Relaxed structures from a DFT study of As on Si's site next to C on Si's site in SiO2 (P3221)

They can include metastable forms, forms that only their symmetry keeps from distorting, and reference structures, such as a clean host or a free molecule. Many lattices were held, and may come from another functional. Learned potentials proposed many of the starting structures, and made any amorphous part.

A supercell with the defect (1 As, 1 C, 96 O and 46 Si atoms, charge +1), relaxed in r2SCAN:
144
Lattice="-12.2981 4.2602 0 -2.4596 -12.7805 0 7.3788 4.2602 10.8321" pbc="T T T"
Si -6.079 -10.522 0.009
As -13.405 -6.214 -0.001
Si -8.628 -6.28 0.105
O -11.896 -5.886 0.489
O -4.605 -10.3 0.642
O -2.191 -6.104 0.561
O -4.613 -1.759 0.645
O -9.547 -1.742 0.63
O -11.986 2.515 0.609
O -7.078 2.522 0.634
O -7.19 -6.043 0.763
O -4.674 -6.753 1.122
O -12.003 -2.515 1.142
O -7.082 -2.502 1.144
O -9.522 1.693 1.101
O -2.129 -11.093 1.23
O -2.147 -2.505 1.158
O -4.62 1.732 1.167
O -9.583 -6.783 1.409
Si -3.629 -10.783 1.83
Si -1.175 -6.511 1.751
Si -8.542 -2.265 1.778
Si -3.611 -2.28 1.801
Si -6.087 1.977 1.797
Si -10.947 2.063 1.755
Si -6.092 -6.544 1.85
C -10.536 -6.71 2.26
O -9.088 -3.682 2.37
O -4.137 -3.665 2.444
O -6.649 0.604 2.427
O -6.571 -7.944 2.493
O -1.661 -7.869 2.473
O -11.201 -7.787 2.492
O 0.806 -3.481 2.546
O -1.679 0.621 2.482
O -1.112 -5.305 2.822
O -10.738 3.326 2.755
O -3.53 -9.642 2.964
O -10.759 -5.67 2.991
O -5.996 -5.429 3.011
O -8.483 -1.191 2.984
O -3.549 -1.165 2.969
O -6.004 3.086 2.977
Si -7.514 -8.576 3.646
Si -2.616 -8.484 3.621
Si -9.911 -4.322 3.581
Si -5.068 -4.259 3.625
Si -0.163 -4.248 3.583
Si -7.564 -0.015 3.608
Si -2.627 -0.023 3.628
Si -9.873 4.361 3.6
O -3.562 -7.335 4.239
O -10.987 -3.314 4.215
O -6.025 -3.109 4.23
O 1.503 1.266 4.185
O -8.473 -7.425 4.264
O -1.11 -3.183 4.332
O -8.507 1.13 4.253
O -3.572 1.111 4.273
O 0.78 -5.017 4.646
O -8.956 -4.908 4.724
O -1.704 -9.095 4.811
O -4.144 -4.846 4.818
O -1.688 -0.65 4.783
O -6.615 -0.608 4.776
O -4.138 3.6 4.827
O -9.017 3.655 4.757
Si 1.287 -6.376 5.332
Si -8.487 -6.292 5.423
Si -3.6 -6.238 5.429
Si -6.077 -1.995 5.402
Si -8.55 2.246 5.423
Si 1.325 2.31 5.424
Si -1.169 -2.022 5.45
Si -3.622 2.205 5.462
O -9.521 -1.9 5.914
O -7.024 -6.071 6.043
O -2.127 -6.012 6.048
O -4.607 -1.773 6.027
O 0.302 -1.751 6.053
O -2.162 2.403 6.109
O -7.09 2.472 6.064
O 2.778 2.556 6.077
O 0.322 1.705 6.537
O -4.569 -6.776 6.608
O 0.324 -6.779 6.56
O -7.062 -2.495 6.586
O -2.151 -2.496 6.643
O 2.73 -2.482 6.591
O -4.637 1.707 6.615
O -7.062 6.057 6.579
Si -6.04 -6.564 7.229
Si -1.129 -6.523 7.216
Si -8.558 -2.296 7.153
Si -3.633 -2.247 7.225
Si -6.095 1.98 7.242
Si 3.778 2.022 7.233
Si 1.276 -2.223 7.253
Si -1.115 1.94 7.251
O -1.631 -7.92 7.844
O -9.056 -3.662 7.847
O 3.253 0.624 7.84
O -4.164 -3.618 7.891
O -6.64 0.603 7.89
O -4.124 4.84 7.862
O 0.696 -3.555 7.953
O -1.59 0.566 7.963
O 3.709 -5.378 8.269
O -6.009 -5.433 8.386
O -1.078 -5.413 8.396
O -3.594 -1.1 8.361
O 1.348 -1.083 8.391
O -6.027 3.113 8.392
O -1.028 3.097 8.378
O 3.835 3.113 8.419
Si 2.308 -8.506 9.033
Si -5.101 -4.272 9.024
Si 4.606 -4.24 8.962
Si 2.3 0.054 9.016
Si -5.092 4.266 9.026
Si -0.126 4.274 9.008
Si -0.205 -4.253 9.098
Si -2.641 -0.006 9.058
O 1.372 -7.345 9.646
O -6.159 -3.138 9.59
O 3.687 -3.072 9.579
O -3.548 1.195 9.628
O 1.371 1.222 9.626
O -6.02 5.441 9.63
O -1.06 5.459 9.588
O -1.206 -3.199 9.842
O -4.195 -4.85 10.229
O 0.767 -4.863 10.236
O -6.861 -0.588 10.241
O 3.213 -0.566 10.201
O -4.179 3.674 10.222
O 0.775 3.701 10.227
O 5.696 3.677 10.214
O -1.822 -0.678 10.295
Si 3.702 -1.987 10.788
Si -3.629 2.281 10.82
Si 1.305 2.301 10.829
Si 6.22 2.276 10.82
Si -1.148 6.528 10.796
